Relaxed crystal structures

Hg2BrCl (I4mm), relaxed in r2SCAN+rVV10:
{"group": "I4mm", "cell": {"a": 4.522, "c": 11.116}, "sites": [["Hg", "2a", 0, 0, 0.116], ["Hg", "2a", 0, 0, 0.885], ["Cl", "2a", 0, 0, 0.3374], ["Br", "2a", 0, 0, 0.6535]]}

Au2BrCl (I41md), relaxed in r2SCAN+rVV10:
{"group": "I4_1md", "cell": {"a": 6.83, "c": 8.856}, "sites": [["Au", "8b", 0, 0.2443, 0], ["Cl", "4a", 0, 0, 0.1812], ["Br", "4a", 0, 0, 0.5612]]}

Hg2BrCl (P213), relaxed in r2SCAN+rVV10:
{"group": "P2_13", "cell": {"a": 8.189}, "sites": [["Hg", "4a", 0.0971, 0.0971, 0.0971], ["Hg", "4a", 0.9173, 0.9173, 0.9173], ["Cl", "4a", 0.2669, 0.2669, 0.2669], ["Br", "4a", 0.7389, 0.7389, 0.7389]]}

Tl2BrCl (Amm2), relaxed in r2SCAN+rVV10:
{"group": "Amm2", "cell": {"a": 4.873, "b": 4.243, "c": 12.048}, "sites": [["Tl", "2a", 0, 0, 0.392], ["Cl", "2a", 0, 0, 0.1438], ["Tl", "2b", 0.5, 0, 0.6116], ["Br", "2b", 0.5, 0, 0.8673]]}

Pb4Br5Cl3 (Pm), relaxed in r2SCAN+rVV10:
{"group": "Pm", "cell": {"a": 7.819, "b": 4.611, "c": 9.281, "beta": 89.64}, "sites": [["Pb", "1a", 0.253, 0, 0.1045], ["Pb", "1a", 0.7424, 0, 0.4134], ["Pb", "1b", 0.752, 0.5, 0.9103], ["Pb", "1b", 0.2509, 0.5, 0.6212], ["Br", "1a", 0.1444, 0, 0.4362], ["Cl", "1a", 0.6465, 0, 0.0787], ["Cl", "1b", 0.8579, 0.5, 0.5827], ["Cl", "1b", 0.3663, 0.5, 0.9416], ["Br", "1a", 0.034, 0, 0.8389], ["Br", "1a", 0.5284, 0, 0.6823], ["Br", "1b", 0.9791, 0.5, 0.17], ["Br", "1b", 0.4818, 0.5, 0.3465]]}

TlW6Br9Cl4 (Imm2), relaxed in r2SCAN+rVV10:
{"group": "Imm2", "cell": {"a": 9.047, "b": 10.94, "c": 11.324}, "sites": [["Tl", "2b", 0, 0.5, 0.09], ["W", "4c", 0.2055, 0, -0.0101], ["W", "4d", 0, 0.12, 0.1054], ["W", "4d", 0, 0.1212, 0.8741], ["Br", "8e", 0.21, 0.2409, -0.0104], ["Br", "4c", 0.2053, 0, 0.2226], ["Br", "4c", 0.2028, 0, 0.7557], ["Br", "2b", 0, 0.5, 0.4883], ["Cl", "4d", 0, 0.2812, 0.2541], ["Cl", "4d", 0, 0.2771, 0.7256]]}
